Relaxed structures from a DFT study of randomly placed H atoms on N sites in TiN (Fm-3m); 12.0 per 100 lattice sites, or 24% of the N sites

They can include metastable forms, forms that only their symmetry keeps from distorting, and reference structures, such as a clean host or a free molecule. Many lattices were held, and may come from another functional. Learned potentials proposed many of the starting structures, and made any amorphous part.

A periodic cell (25 H, 79 N and 104 Ti atoms), relaxed in PBEsol with the lattice free:
208
Lattice="6.3048 -8.4013 6.3015 -10.5063 -6.3044 -0.0063 4.1988 -6.3085 -10.508" pbc="T T T"
N -4.197 -14.712 -8.421
Ti -4.247 -12.626 -8.361
H -2.101 -12.632 -8.41
Ti 0.04 -12.621 -8.359
H -0.004 -10.55 -8.398
N -4.205 -10.519 -8.407
Ti -2.143 -10.455 -8.431
Ti 2.126 -10.501 -8.418
N -2.104 -8.41 -8.4
N 2.088 -8.412 -8.403
Ti 4.202 -8.398 -8.421
Ti 2.077 -6.391 -8.374
N 4.198 -6.296 -8.399
Ti 0.001 -8.332 -8.349
Ti -2.121 -8.419 -6.363
Ti 2.115 -8.417 -6.353
Ti 4.189 -6.304 -6.355
Ti -2.089 -16.83 -6.315
N 0 -16.816 -6.305
Ti -4.266 -14.697 -6.319
H -2.096 -14.711 -6.273
Ti 0.027 -14.712 -6.327
N 2.086 -14.709 -6.312
N -4.2 -12.612 -6.312
Ti -2.092 -12.564 -6.268
N -0.011 -12.609 -6.312
Ti 2.063 -12.612 -6.317
N 4.193 -12.613 -6.307
Ti 6.317 -12.628 -6.279
N -6.311 -10.509 -6.316
Ti -4.217 -10.531 -6.309
N -2.112 -10.516 -6.32
N 2.097 -10.507 -6.312
Ti 4.196 -10.502 -6.285
N 6.304 -10.513 -6.313
N -4.211 -8.406 -6.3
N -0.006 -8.403 -6.306
N 4.196 -8.406 -6.295
Ti 0.007 -6.272 -6.298
N 2.104 -6.304 -6.305
Ti -0.004 -10.508 -6.246
Ti 2.106 -4.241 -6.248
Ti -0.005 -16.875 -4.257
H -0.001 -14.704 -4.254
Ti -0.007 -12.587 -4.261
Ti 6.331 -10.511 -4.272
Ti -6.303 -10.444 -4.284
Ti -0.01 -8.406 -4.274
Ti 0.037 -4.209 -4.284
N 0.002 -18.914 -4.203
Ti 2.105 -18.87 -4.212
H 6.306 -16.858 -4.249
N -2.094 -16.809 -4.211
N 2.089 -16.809 -4.207
Ti 4.137 -16.837 -4.211
N -4.181 -14.713 -4.213
Ti -2.127 -14.734 -4.19
Ti 2.152 -14.705 -4.192
N 4.205 -14.71 -4.216
H 8.446 -14.706 -4.193
Ti 10.47 -14.69 -4.194
Ti 6.241 -14.627 -4.214
Ti -4.13 -12.618 -4.21
N -2.099 -12.614 -4.219
N 2.086 -12.617 -4.21
Ti 4.202 -12.582 -4.201
N 6.296 -12.598 -4.196
Ti 8.398 -12.542 -4.248
Ti -2.108 -10.57 -4.211
Ti 2.082 -10.575 -4.199
N -4.215 -10.513 -4.212
N -0.012 -10.508 -4.209
N 4.206 -10.502 -4.211
Ti 4.294 -8.474 -4.204
N -6.307 -8.414 -4.209
Ti -4.274 -8.411 -4.183
H -2.065 -8.36 -4.21
H 2.056 -8.398 -4.212
N -4.189 -6.287 -4.21
Ti -2.081 -6.322 -4.185
N -0.002 -6.287 -4.211
H 4.184 -6.311 -4.19
Ti 2.049 -6.248 -4.175
N 2.096 -4.203 -4.21
Ti -2.072 -16.777 -2.154
H -2.092 -14.726 -2.152
Ti 4.134 -10.489 -2.178
Ti -4.171 -6.315 -2.174
Ti 0.029 -18.978 -2.116
H -0.029 -16.767 -2.097
Ti 2.157 -16.818 -2.114
Ti -4.257 -14.674 -2.098
N 2.066 -14.712 -2.097
Ti 4.177 -14.712 -2.098
N 6.293 -14.703 -2.11
Ti 6.271 -12.66 -2.108
N -4.196 -12.611 -2.113
Ti -2.126 -12.569 -2.1
H -0.006 -12.597 -2.104
Ti 2.146 -12.601 -2.091
N 4.202 -12.601 -2.091
H 8.412 -12.568 -2.118
H -6.366 -10.525 -2.109
Ti -4.135 -10.504 -2.118
N -2.099 -10.511 -2.122
Ti -0.007 -10.471 -2.126
N 2.084 -10.492 -2.114
H 6.331 -10.496 -2.086
N -8.407 -8.407 -2.088
N -4.197 -8.417 -2.101
Ti -2.16 -8.396 -2.053
H 0.007 -8.404 -2.119
Ti 2.162 -8.397 -2.051
N 4.207 -8.402 -2.107
Ti -6.299 -8.321 -2.062
Ti 4.204 -6.36 -2.069
N -6.304 -6.296 -2.089
N -2.089 -6.298 -2.11
Ti -0.012 -6.309 -2.125
N 2.1 -6.299 -2.114
H 0.043 -4.248 -2.113
Ti 2.091 -4.194 -2.105
Ti 0.019 -14.752 -2.02
Ti -2.176 -4.195 -2.048
Ti -0.009 -2.027 -2.022
Ti 4.2 -12.621 -0.059
Ti 2.019 -10.507 -0.087
Ti -4.211 -8.461 -0.071
H -2.117 -16.816 -0.045
Ti 0.051 -16.813 0.031
N -4.194 -14.723 -0.012
N -0.007 -14.706 -0.006
Ti 2.085 -14.669 0.004
N 4.199 -14.694 0.011
Ti -4.189 -12.635 -0.033
N -2.102 -12.616 -0.008
Ti 0.006 -12.604 0.036
N 2.104 -12.59 -0.005
N 6.314 -12.586 -0.016
N -4.201 -10.519 -0.011
Ti -2.097 -10.501 -0.02
N -0.008 -10.511 -0.022
H 4.234 -10.51 -0.001
Ti 6.333 -10.499 -0.045
Ti -8.408 -8.463 -0.021
N -6.307 -8.399 -0.007
N -2.116 -8.405 -0.01
N 2.101 -8.41 -0.008
Ti 4.219 -8.378 0.01
H -8.412 -6.294 -0.006
Ti -6.265 -6.3 -0.027
H -4.251 -6.275 -0.001
Ti -2.026 -6.305 -0.027
N 0.005 -6.302 -0.019
Ti 2.087 -6.314 -0.049
N 4.2 -6.307 -0.005
N -6.304 -4.217 -0.003
Ti -4.215 -4.23 -0.036
N -2.116 -4.212 -0.003
Ti -0.004 -4.207 0.047
N 2.106 -4.213 -0.008
Ti -2.068 -2.181 -0.011
N -0.012 -2.093 0.01
Ti -2.104 -14.672 0.07
Ti -6.291 -10.486 0.064
Ti 0 -8.411 0.062
Ti -6.348 -8.431 2.013
Ti -4.195 -14.675 2.073
N -2.099 -14.717 2.096
Ti -0.004 -14.71 2.069
N -4.194 -12.609 2.102
Ti -2.086 -12.604 2.097
N 0.016 -12.602 2.099
Ti 2.065 -12.614 2.078
H 4.234 -12.63 2.103
N -6.308 -10.497 2.099
Ti -4.208 -10.548 2.096
N -2.113 -10.506 2.096
Ti -0.073 -10.493 2.096
H 6.287 -10.521 2.075
H -4.215 -8.365 2.141
Ti -2.059 -8.404 2.08
N -0.008 -8.407 2.098
Ti 2.109 -8.373 2.092
N 4.205 -8.418 2.095
N -2.125 -6.302 2.088
Ti -0.032 -6.322 2.089
N 2.092 -6.31 2.096
Ti 4.196 -6.31 2.103
N -0.005 -4.209 2.099
Ti 2.122 -4.183 2.1
Ti -2.057 -16.816 2.202
H 2.155 -10.514 2.151
Ti 4.245 -10.479 2.157
Ti -2.126 -14.717 4.124
Ti 4.191 -8.439 4.132
N -4.21 -14.697 4.212
Ti -4.217 -12.615 4.232
N -2.093 -12.613 4.197
Ti 0.035 -12.614 4.232
N 2.108 -12.604 4.203
Ti -2.117 -10.498 4.205
N 0.005 -10.516 4.204
Ti 2.111 -10.489 4.207
N 4.204 -10.51 4.203
Ti 0.008 -8.418 4.185
N 2.095 -8.407 4.203
N 4.203 -6.299 4.204

A periodic cell (25 H, 79 N and 104 Ti atoms), relaxed in PBEsol with the lattice free:
208
Lattice="-10.4959 0.0003 -6.3 -4.1979 8.4026 8.399 4.203 8.4145 -8.4083" pbc="T T T"
N -6.283 8.419 -12.619
Ti -4.252 8.373 -12.62
H -4.196 8.421 -10.567
N -6.314 6.298 -10.502
Ti -4.199 6.252 -10.51
Ti -6.348 8.414 -10.51
Ti -2.047 8.365 -10.484
N -0.005 8.41 -10.514
N -6.285 10.519 -10.505
Ti -4.215 10.552 -10.459
Ti -2.101 6.313 -8.484
Ti 0.006 8.446 -8.479
Ti -8.458 4.216 -8.407
H -6.287 4.206 -8.402
N -8.401 6.31 -8.401
N -4.202 6.324 -8.419
Ti -6.299 6.38 -8.422
Ti -8.346 8.422 -8.388
N -6.291 8.414 -8.404
N -2.086 8.413 -8.419
N 2.109 8.419 -8.41
N -8.387 10.52 -8.401
Ti -6.277 10.511 -8.425
N -4.183 10.513 -8.417
Ti -2.082 10.487 -8.408
N -6.298 12.608 -8.416
Ti -4.174 8.412 -8.333
Ti -8.393 12.611 -8.341
Ti -8.381 2.154 -6.353
Ti -2.121 8.409 -6.355
N -6.292 2.107 -6.314
Ti -2.156 4.136 -6.322
N -8.395 4.203 -6.299
N -4.196 4.205 -6.317
N -10.502 6.316 -6.285
Ti -8.42 6.313 -6.289
N -6.297 6.298 -6.302
Ti -4.241 6.298 -6.319
H -2.104 6.331 -6.261
Ti 0.04 6.317 -6.304
N 2.096 6.312 -6.309
N -8.393 8.413 -6.286
Ti -6.264 8.407 -6.296
N -4.165 8.409 -6.298
H 0.006 8.418 -6.274
Ti 2.186 8.419 -6.329
Ti -8.428 10.503 -6.303
N -6.283 10.514 -6.305
Ti -4.206 10.521 -6.316
H -2.095 10.499 -6.317
N 2.089 10.536 -6.305
Ti 0.018 10.551 -6.308
N -8.384 12.63 -6.299
Ti -6.252 12.624 -6.318
N -4.183 12.615 -6.303
Ti -2.156 12.66 -6.255
H -10.483 14.722 -6.311
Ti -8.323 14.675 -6.316
N -6.278 14.727 -6.3
Ti -6.287 4.194 -6.246
Ti -6.271 2.123 -4.271
Ti -10.558 2.108 -4.201
H -8.383 2.084 -4.203
N -4.221 2.102 -4.209
N -10.498 4.208 -4.199
N -6.3 4.185 -4.212
Ti -4.184 4.229 -4.199
N -2.093 4.209 -4.213
Ti -0.016 4.231 -4.153
N 2.089 4.207 -4.209
Ti -8.406 4.286 -4.191
Ti -10.444 6.267 -4.224
N -8.401 6.315 -4.186
Ti -6.301 6.321 -4.243
N -4.178 6.312 -4.207
Ti -2.085 6.263 -4.23
N -0.009 6.316 -4.218
Ti 2.058 6.323 -4.219
H -10.491 8.395 -4.241
Ti -8.353 8.397 -4.23
N -6.309 8.412 -4.196
Ti -4.261 8.399 -4.2
H -2.101 8.406 -4.206
Ti 0.013 8.409 -4.219
N 2.086 8.412 -4.21
Ti 2.061 10.447 -4.21
Ti -10.477 10.546 -4.194
N -8.381 10.514 -4.199
Ti -6.288 10.503 -4.187
N -4.168 10.488 -4.199
Ti -2.081 10.541 -4.183
N -0.005 10.497 -4.211
Ti -4.167 12.516 -4.205
N -10.5 12.608 -4.206
Ti -8.389 12.625 -4.208
N -6.279 12.624 -4.205
N -2.096 12.606 -4.198
Ti -0.057 12.593 -4.153
N -8.403 14.727 -4.219
Ti -6.362 14.687 -4.216
H -4.192 14.714 -4.201
Ti -10.485 14.729 -4.144
Ti -6.302 4.182 -2.17
Ti 0.016 14.709 -2.156
H -6.314 2.125 -2.08
Ti -4.173 2.106 -2.095
N -2.104 2.108 -2.104
Ti 0.029 2.1 -2.095
Ti -10.449 4.145 -2.101
N -8.401 4.188 -2.101
N -4.209 4.203 -2.109
Ti -2.105 4.16 -2.096
N 0.003 4.222 -2.105
Ti -8.392 6.246 -2.097
H -10.454 6.306 -2.125
H -6.283 6.26 -2.097
Ti -4.19 6.289 -2.102
H -2.137 6.329 -2.096
Ti 0.039 6.283 -2.107
N -12.586 8.391 -2.097
H -8.383 8.408 -2.092
N -4.182 8.408 -2.118
Ti -2.14 8.395 -2.059
H -0.006 8.41 -2.094
Ti -6.238 8.461 -2.089
Ti -12.573 10.499 -2.106
N -10.488 10.498 -2.091
N -6.304 10.509 -2.095
Ti -4.253 10.53 -2.092
H -2.099 10.472 -2.146
Ti -8.407 10.562 -2.146
Ti 0.05 10.555 -2.12
Ti -10.494 12.587 -2.147
N -8.398 12.612 -2.099
Ti -6.296 12.624 -2.084
N -4.194 12.625 -2.11
N 0.007 12.605 -2.101
Ti -2.09 12.699 -2.092
N -6.288 14.725 -2.121
N -2.086 14.727 -2.109
Ti -10.535 8.456 -2.049
Ti -4.195 14.721 -2.049
Ti -4.159 4.224 -0.064
Ti -12.592 8.396 -0.064
Ti -4.189 12.61 -0.061
Ti -0.044 0.076 -0.013
N -4.212 2.118 0.009
Ti -2.133 2.122 0.022
N 0.001 2.114 -0.004
Ti -8.443 4.197 -0.009
H -6.29 4.202 0.007
N -2.104 4.218 0.012
Ti -0.005 4.209 0.008
N -12.592 6.3 -0.007
N -8.389 6.295 -0.01
N -4.192 6.301 -0.009
Ti -2.099 6.312 0.012
Ti -6.284 6.355 0.024
Ti -8.376 8.32 0.035
N -10.486 8.401 -0.014
N -6.298 8.406 -0.009
Ti -4.191 8.375 -0.029
N -2.102 8.412 -0.006
Ti -0.024 8.408 -0.008
Ti -10.546 10.439 0.004
N -12.585 10.511 -0.007
H -8.402 10.521 -0.012
Ti -6.236 10.497 0.004
N -4.189 10.507 -0.004
N 0.003 10.492 -0.009
Ti -0.025 12.528 -0.02
N -6.278 12.614 0.008
N -2.104 12.615 -0.011
Ti -8.315 12.695 0.003
N -4.206 14.723 0.011
Ti -2.18 14.707 0.015
Ti -10.496 6.303 0.066
Ti -2.086 10.519 0.062
Ti -8.387 6.281 2.033
Ti -10.428 8.412 2.04
H -4.2 4.167 2.102
Ti -2.037 4.182 2.074
N -6.292 6.296 2.084
Ti -4.246 6.333 2.084
H -2.093 6.295 2.06
H -12.606 8.406 2.14
N -8.394 8.395 2.1
Ti -6.314 8.401 2.09
N -4.183 8.389 2.097
Ti -2.126 8.456 2.1
Ti -4.209 10.424 2.086
Ti -8.407 10.521 2.148
N -6.302 10.495 2.095
N -2.105 10.5 2.1
Ti -2.04 12.605 2.08
H -4.206 12.662 2.095
H -2.092 4.217 4.184
Ti -6.206 6.287 4.184
N -4.181 6.287 4.204
Ti -2.159 6.339 4.24
H -10.503 8.401 4.206
N -6.299 8.399 4.2
Ti -4.189 8.407 4.222
Ti -8.35 8.455 4.207
Ti -6.315 10.523 4.178
N -4.202 10.519 4.19
Ti -6.307 8.388 6.308
N -4.201 8.403 6.316

A periodic cell (25 H, 79 N and 104 Ti atoms), relaxed in PBEsol with the lattice free:
208
Lattice="0.002 -8.4144 8.4045 -4.2018 8.4133 8.4025 -12.5941 -2.0989 -2.0994" pbc="T T T"
N -12.589 -2.098 0.002
Ti -10.496 -2.093 -0.018
N -8.378 -2.11 0.003
Ti -8.394 -0.068 0.005
Ti -4.203 -0.021 0.027
Ti -12.615 0.029 0.055
N -12.593 -4.197 2.118
Ti -10.487 -4.157 2.104
N -8.37 -4.196 2.105
Ti -4.171 -2.155 2.123
Ti -12.614 -2.1 2.088
N -10.492 -2.106 2.112
Ti -8.425 -2.112 2.105
H -6.289 -2.1 2.091
N -2.103 -2.102 2.115
N -12.59 0.005 2.106
Ti -10.465 0.007 2.076
N -8.394 0 2.098
H -4.211 -0.009 2.052
Ti -2.033 0.029 2.087
Ti -6.369 0.07 2.054
Ti -8.395 2.109 2.167
Ti -6.285 2.085 4.122
N -12.595 -6.31 4.218
N -8.395 -6.319 4.197
Ti -12.593 -4.231 4.219
N -10.484 -4.207 4.215
Ti -8.435 -4.215 4.203
H -6.292 -4.218 4.166
Ti -4.169 -4.197 4.207
N -2.107 -4.217 4.218
Ti -0.049 -4.185 4.215
N -12.591 -2.098 4.207
Ti -10.447 -2.101 4.23
N -8.367 -2.108 4.194
Ti -6.303 -2.083 4.243
N -4.218 -2.097 4.194
Ti -2.117 -2.067 4.221
N -14.692 0.012 4.209
Ti -12.62 0.033 4.212
N -10.494 -0.002 4.199
Ti -8.425 0.004 4.213
H -6.292 0.009 4.18
N -2.12 0.005 4.204
Ti -2.112 2.041 4.201
Ti -14.71 2.095 4.236
N -12.603 2.094 4.189
Ti -10.489 2.094 4.193
N -8.378 2.114 4.204
N -4.208 2.113 4.21
Ti -12.635 4.108 4.21
N -14.695 4.205 4.206
Ti -8.426 4.212 4.204
H -2.144 4.202 4.209
Ti -10.496 -6.322 4.275
Ti -4.184 0.008 4.264
Ti -8.371 -6.292 6.227
Ti -4.214 -2.101 6.213
Ti -8.442 2.114 6.238
Ti -4.138 2.133 6.235
Ti -10.507 4.214 6.24
H -12.596 -8.41 6.303
Ti -10.411 -8.419 6.306
N -8.384 -8.415 6.284
Ti -6.345 -8.406 6.343
N -10.486 -6.308 6.313
N -6.296 -6.309 6.301
N -2.089 -6.32 6.303
Ti -12.536 -6.236 6.308
Ti -4.202 -6.249 6.274
N -12.595 -4.194 6.32
Ti -10.497 -4.197 6.272
N -8.394 -4.202 6.309
N -4.199 -4.202 6.302
Ti -2.098 -4.229 6.286
Ti -12.598 -2.126 6.259
N -10.496 -2.107 6.322
Ti -8.38 -2.098 6.282
N -6.293 -2.095 6.302
N -2.095 -2.104 6.317
Ti -14.623 -0.059 6.313
N -12.592 -0.007 6.304
Ti -10.495 -0.005 6.323
N -8.395 0.012 6.299
N -4.215 0.013 6.309
Ti -2.136 0.012 6.325
H -14.703 2.098 6.298
Ti -12.528 2.127 6.309
N -10.488 2.109 6.307
H -6.301 2.108 6.304
N -12.582 4.21 6.299
N -8.399 4.202 6.306
N -4.206 4.198 6.301
Ti -14.664 4.271 6.297
Ti -8.406 6.233 6.287
Ti -4.187 6.267 6.265
Ti -6.293 -4.221 6.378
Ti -6.288 -0.023 6.391
Ti -6.296 4.245 6.373
Ti -12.585 6.286 6.371
Ti -8.389 -0.035 8.325
Ti -12.626 0.082 8.344
Ti -10.477 6.391 8.326
N -10.504 -8.412 8.394
N -6.292 -8.407 8.4
N -2.105 -8.42 8.395
Ti -10.535 -6.373 8.395
Ti -2.171 -6.399 8.385
N -12.597 -6.308 8.395
H -8.409 -6.295 8.406
Ti -6.201 -6.337 8.405
N -4.19 -6.303 8.401
Ti -12.628 -4.285 8.404
H -14.655 -4.215 8.398
H -10.538 -4.214 8.408
Ti -8.335 -4.15 8.399
N -6.291 -4.204 8.4
Ti -4.232 -4.24 8.393
H -2.11 -4.206 8.436
H -12.596 -2.11 8.449
N -8.409 -2.094 8.407
Ti -6.371 -2.079 8.41
H -4.191 -2.055 8.412
Ti -14.769 -2.035 8.388
Ti -10.454 -2.014 8.417
Ti -2.048 -2.034 8.352
N -14.695 0.013 8.405
N -10.502 0.005 8.423
N -6.296 0.012 8.407
Ti -4.199 0.006 8.401
N -2.106 0.001 8.407
Ti -10.56 2.033 8.408
Ti -14.7 2.092 8.419
N -12.604 2.109 8.413
H -8.365 2.101 8.414
H -4.248 2.055 8.415
Ti -16.786 4.187 8.422
N -14.709 4.2 8.41
Ti -12.671 4.197 8.401
H -10.48 4.2 8.442
N -6.306 4.205 8.398
Ti -8.356 4.269 8.398
Ti -4.258 4.268 8.406
N -8.407 6.31 8.407
Ti -6.343 6.337 8.4
N -4.207 6.292 8.404
Ti -4.197 8.329 8.414
Ti -6.33 2.091 8.494
Ti -2.103 -4.274 10.449
Ti -6.291 -4.191 10.438
Ti -6.226 0.02 10.429
H -14.693 2.105 10.448
Ti -12.54 -6.293 10.482
N -10.494 -6.306 10.492
N -6.304 -6.302 10.491
N -2.1 -6.303 10.492
Ti -4.193 -6.218 10.538
N -12.597 -4.202 10.497
Ti -10.513 -4.191 10.538
N -8.402 -4.208 10.498
N -4.184 -4.191 10.505
Ti -12.578 -2.174 10.492
Ti -8.394 -2.171 10.528
N -14.674 -2.106 10.497
N -10.502 -2.098 10.502
N -6.303 -2.09 10.51
Ti -14.718 -0.076 10.505
H -12.561 0.006 10.511
Ti -10.49 -0.021 10.472
H -8.439 0.011 10.537
N -4.202 -0.006 10.501
N -10.495 2.093 10.502
N -6.301 2.093 10.522
Ti -12.518 2.171 10.522
Ti -10.491 4.14 10.476
N -8.417 4.213 10.504
Ti -6.301 4.176 10.47
N -4.193 4.207 10.507
Ti -14.673 -4.133 10.562
Ti -4.267 -2.13 10.576
Ti -4.183 2.13 10.571
Ti -8.424 2.17 10.571
N -10.478 -4.183 12.599
H -6.256 -4.203 12.597
Ti -4.203 -4.201 12.609
Ti -14.764 -2.091 12.616
H -12.589 -2.097 12.551
Ti -10.441 -2.131 12.6
N -8.395 -2.085 12.607
N -4.201 -2.11 12.599
Ti -6.325 -2.046 12.611
N -14.703 0.004 12.611
H -10.484 0.043 12.616
Ti -8.414 -0.002 12.605
H -6.317 -0.046 12.611
Ti -4.124 -0.015 12.6
Ti -12.668 0.052 12.636
Ti -10.483 2.056 12.606
N -8.394 2.098 12.604
Ti -6.319 2.134 12.606
N -4.182 2.102 12.608
Ti -4.202 2.125 14.642
N -14.695 -2.101 14.698
N -10.502 -2.099 14.69
N -6.3 -2.104 14.702
H -8.404 0.001 14.731
N -4.2 -0.005 14.708
Ti -6.235 0.012 14.756
